Relaxed surfaces of SrGeO3 (C2/c)

Miller indices refer to the conventional cell with roughly a = 12.6 Å, b = 7.3 Å, c = 11.3 Å, beta = 111.3°. A slab's termination, or an adsorbate's site, needn't be the most stable one. Unless it was free, the lattice is the bulk crystal's, which may come from another functional.

A (10-1) slab (18 Ge, 54 O and 18 Sr atoms), relaxed in r2SCAN:
90
Lattice="7.2725 0 0 0 13.481 0 0 0 30.6557" pbc="T T F"
O 6.338 5.32 7.801
O 4.571 12.061 7.801
Sr 5.61 0.467 8.935
Sr 5.298 7.207 8.935
Ge 6.869 4.318 9.05
Ge 4.04 11.059 9.05
O 1.381 4.276 9.332
O 2.255 11.016 9.332
O 6.494 2.678 9.464
O 4.415 9.419 9.464
O 3.144 6.607 9.589
O 0.492 13.348 9.589
Ge 2.425 5.27 10.376
Ge 1.212 12.011 10.376
Sr 1.693 1.944 10.513
O 6.171 5.194 10.521
Sr 1.943 8.685 10.513
O 4.737 11.935 10.521
O 4.298 1.127 11.102
O 6.611 7.867 11.102
O 3.153 4.044 11.345
O 0.483 10.785 11.345
O 1.434 6.171 11.599
O 2.202 12.912 11.599
Ge 6.925 6.28 11.72
Ge 3.983 13.02 11.72
Sr 5.343 3.232 11.992
Sr 5.565 9.972 11.992
O 0.628 2.409 12.589
O 3.009 9.149 12.589
O 6.584 5.503 13.213
O 4.324 12.243 13.213
Sr 1.847 4.63 13.716
Sr 1.789 11.371 13.716
Ge 0.309 1.536 14.038
Ge 3.328 8.277 14.038
O 5.793 1.623 14.186
O 5.116 8.363 14.186
O 4.052 3.756 14.338
O 6.857 10.496 14.338
O 2.944 6.68 14.514
O 0.692 13.42 14.514
O 1.053 2.545 15.328
Ge 4.743 2.545 15.328
Sr 5.454 5.915 15.328
O 2.584 9.285 15.328
Ge 6.166 9.285 15.328
Sr 5.454 12.656 15.328
O 0.692 5.15 16.142
O 2.944 11.891 16.142
O 4.052 1.334 16.317
O 6.857 8.074 16.317
O 5.793 3.467 16.469
O 5.116 10.208 16.469
Ge 0.309 3.554 16.618
Ge 3.328 10.294 16.618
Sr 1.847 0.459 16.94
Sr 1.789 7.2 16.94
O 4.324 6.327 17.443
O 6.584 13.068 17.443
O 0.628 2.681 18.066
O 3.009 9.422 18.066
Sr 5.343 1.858 18.664
Sr 5.565 8.598 18.664
Ge 3.983 5.55 18.936
Ge 6.925 12.291 18.936
O 2.202 5.659 19.057
O 1.434 12.399 19.057
O 3.153 1.046 19.31
O 0.483 7.786 19.31
O 4.298 3.963 19.554
O 6.611 10.704 19.554
Sr 1.693 3.145 20.143
O 4.737 6.636 20.135
Sr 1.943 9.886 20.143
O 6.171 13.376 20.135
Ge 1.212 6.56 20.28
Ge 2.425 13.301 20.28
O 0.492 5.223 21.066
O 3.144 11.963 21.066
O 6.494 2.411 21.192
O 4.415 9.152 21.192
O 1.381 0.814 21.324
O 2.255 7.555 21.324
Ge 6.869 0.772 21.606
Ge 4.04 7.512 21.606
Sr 5.61 4.623 21.721
Sr 5.298 11.363 21.721
O 4.571 6.51 22.855
O 6.338 13.251 22.855

A (11-1) slab (12 Ge, 36 O and 12 Sr atoms), relaxed in r2SCAN with the first 28 atoms held:
60
Lattice="7.2578 0 0 0.0669 11.3175 0 0 0 28.5112" pbc="T T F"
O 2.298 4.731 11.707
O 3.317 8.629 11.725
Ge 1.525 8.708 11.882
O 1.198 10.387 11.866
O 6.54 3.211 12.321
Ge 2.955 3.258 12.297
O 2.236 1.815 12.872
O 1.155 7.48 13.014
Sr 0.047 0.771 13.265
Sr 3.664 6.459 13.338
O 4.819 11.129 13.535
O 4.004 3.771 13.669
O 6.162 5.477 13.844
Ge 5.797 3.804 13.851
O 4.777 8.199 14.668
Ge 5.142 9.872 14.66
O 6.934 9.904 14.842
O 6.12 2.546 14.976
Sr 3.567 1.587 15.246
Sr 7.275 7.216 15.174
O 2.526 6.196 15.497
O 1.378 0.543 15.639
Ge 0.726 10.417 16.214
O 4.399 10.464 16.19
O 2.484 3.288 16.646
Ge 2.156 4.967 16.629
O 0.364 5.047 16.786
O 1.383 8.944 16.804
O 0.986 8.879 7.822
Ge 1.563 7.588 8.752
O 1.355 5.886 8.887
O 3.377 7.616 8.967
Sr 3.643 5.077 9.506
Sr 7.216 10.362 9.465
O 5.964 3.994 9.693
O 5.103 9.656 10.044
Ge 4.355 8.146 10.339
O 0.8 8.11 10.375
O 6.196 1.017 10.672
Ge 5.775 2.682 10.755
O 5.016 6.653 10.92
O 3.959 2.602 10.95
Sr 0.041 5.69 11.148
Sr 3.772 11.289 11.441
Sr 7.167 2.386 17.07
Sr 3.641 7.986 17.363
O 5.923 7.022 17.592
O 6.98 11.073 17.561
O 4.676 1.341 17.839
Ge 5.164 10.994 17.756
O 2.881 5.565 18.136
Ge 6.583 5.53 18.172
O 5.836 4.019 18.468
O 4.975 9.681 18.818
Sr 3.723 3.314 19.046
Sr 7.296 8.598 19.005
O 0.304 6.059 19.544
O 2.326 7.789 19.624
Ge 2.118 6.087 19.759
O 2.695 4.797 20.689

A (110) slab (24 Ge, 72 O and 24 Sr atoms), relaxed in r2SCAN:
120
Lattice="11.2652 0 0 4.5708 13.7772 0 0 0 27.7534" pbc="T T F"
O 3.62 7.765 7.821
O 1.334 0.23 7.86
Sr 3.472 10.173 7.878
O 6.629 6.779 8.354
O 8.95 13.647 8.473
Ge 2.806 0.558 8.627
Ge 5.126 7.522 8.618
O 3.294 2.304 8.829
O 7.733 3.609 8.819
O 5.651 9.294 8.769
O 9.933 10.502 8.801
Sr 5.932 1.771 8.924
Sr 8.231 8.672 8.907
O 12.933 9.746 9.212
O 10.736 2.716 9.539
Ge 11.263 9.842 9.629
Ge 9.052 2.935 9.673
Sr 11.05 0.237 9.79
O 8.464 1.19 9.838
Sr 13.215 6.941 9.818
O 10.797 8.099 9.821
O 4.405 11.45 9.836
O 2.307 4.689 10.21
O 4.613 6.932 10.245
Ge 5.678 10.354 10.243
Ge 3.377 3.368 10.251
O 6.918 13.757 10.344
O 5.092 3.467 10.541
Sr 6.795 5.274 10.591
O 7.36 10.434 10.567
Sr 9.071 12.273 10.619
O 8.422 7.215 10.93
O 6.149 0.296 11.017
O 11.311 10.647 11.233
Ge 7.839 0.416 11.332
O 8.936 3.831 11.263
Ge 10.105 7.292 11.298
O 11.318 6.147 11.644
O 5.024 9.456 11.648
O 2.802 2.488 11.723
O 13.599 13.026 11.721
Sr 11.67 3.724 11.804
Ge 4.464 7.74 11.844
Ge 2.227 0.803 11.919
Sr 13.909 10.656 11.904
O 2.758 7.938 12.038
O 0.525 0.974 12.164
O 7.916 1.538 12.732
O 10.176 8.413 12.695
O 5.661 7.023 12.813
O 3.432 0.072 12.887
Sr 5.226 2.056 12.935
Ge 8.441 3.265 12.888
Sr 7.48 8.958 12.929
Ge 10.721 10.118 12.857
O 9.278 10.987 13.131
O 6.975 4.106 13.16
O 9.891 3.124 13.789
O 12.167 10.02 13.77
Sr 10.119 0.451 13.889
Sr 12.412 7.226 13.865
O 12.639 4.554 13.964
O 14.935 11.434 13.984
O 4.29 3.571 14.594
O 6.558 10.468 14.622
Sr 6.039 5.622 14.818
Sr 8.356 12.497 14.824
O 5.604 0.655 14.94
Ge 2.824 4.413 14.865
O 7.834 7.606 14.867
Ge 5.115 11.337 14.897
O 3.349 6.139 15.021
O 5.66 13.042 15.059
O 10.74 6.704 15.59
O 13.078 13.517 15.715
Ge 9.038 6.874 15.834
Sr 13.193 10.799 15.849
Sr 10.861 3.954 15.949
Ge 11.372 13.715 15.909
O 8.463 5.19 16.03
O 13.502 8.429 16.032
O 11.213 1.531 16.11
O 10.812 11.999 16.106
Ge 3.426 7.262 16.421
Ge 1.16 0.386 16.455
O 2.329 3.847 16.491
O 4.525 10.807 16.52
O 5.117 7.382 16.736
O 2.843 0.463 16.824
Sr 6.765 9.182 17.135
Sr 4.47 2.403 17.162
O 6.173 4.211 17.212
O 8.476 11.021 17.186
O 8.918 7.698 17.41
O 6.652 0.745 17.509
O 8.958 2.989 17.543
Ge 7.888 4.31 17.502
Ge 10.158 11.101 17.51
Sr 9.316 0.737 17.935
O 2.801 6.488 17.916
O 11.431 10.005 17.917
O 5.039 13.356 17.932
Sr 11.481 7.441 17.963
Ge 2.213 4.742 18.08
Ge 4.573 11.613 18.124
O 11.794 4.962 18.214
O 14.168 11.709 18.541
Sr 5.333 5.906 18.829
Sr 7.605 12.782 18.846
O 3.532 4.069 18.935
O 7.971 5.373 18.925
O 5.903 10.953 18.952
O 10.185 12.161 18.984
Ge 6.139 0.156 19.136
Ge 8.459 7.12 19.127
O 6.886 7.807 19.28
O 4.636 0.899 19.399
O 9.931 7.448 19.894
Sr 12.364 11.282 19.875
O 12.216 13.69 19.932

A (100) slab (12 Ge, 36 O and 12 Sr atoms), relaxed in r2SCAN:
60
Lattice="7.2725 0 0 0 11.2652 0 0 0 27.1013" pbc="T T F"
Sr 2.101 2.252 7.905
O 4.32 3.213 8.024
O 2.588 9.05 8.014
Ge 4.028 4.524 9.111
Ge 3.308 10.124 9.089
O 3.008 0.588 9.169
O 2.186 4.43 9.164
O 4.314 6.187 9.232
O 5.097 10.152 9.277
Sr 1.897 7.248 9.622
O 0.408 2.484 9.748
Sr 5.426 1.451 9.842
O 7.005 8.104 10.255
Ge 1.107 3.879 10.505
Ge 6.157 9.535 10.592
O 4.707 3.839 10.657
O 2.615 9.603 10.688
O 0.442 5.3 11.16
O 6.81 11.024 11.183
Sr 5.54 6.388 11.504
Sr 1.767 0.582 11.715
O 2.123 3.215 11.833
O 5.105 9.027 11.992
Ge 3.901 3.241 12.144
O 2.977 7.232 12.064
O 4.3 1.563 12.153
Ge 3.326 8.913 12.176
O 4.162 4.451 13.316
O 2.941 10.102 13.355
Sr 1.793 5.594 13.493
Sr 5.429 11.142 13.608
O 6.577 6.634 13.747
O 0.525 1.02 13.785
O 0.663 3.908 14.948
Ge 6.963 7.823 14.925
Ge 0.265 2.23 14.958
O 6.613 9.504 15.037
O 1.469 7.709 15.11
O 5.759 2.256 15.268
Sr 5.403 4.889 15.387
Sr 1.904 10.348 15.597
O 4.078 0.171 15.941
O 3.174 5.712 15.919
O 1.071 1.632 16.444
O 6.252 7.133 16.413
Ge 2.52 7.201 16.509
Ge 4.744 1.592 16.596
O 3.369 8.632 16.846
Sr 1.79 4.02 17.26
O 4.044 2.987 17.353
Sr 5.533 9.488 17.479
O 1.46 6.584 17.824
O 5.822 1.041 17.938
O 6.644 4.883 17.933
O 0.678 10.549 17.87
Ge 0.392 0.947 17.99
Ge 6.944 6.612 18.013
O 0.684 2.258 19.077
O 6.224 7.686 19.088
Sr 5.737 3.219 19.196
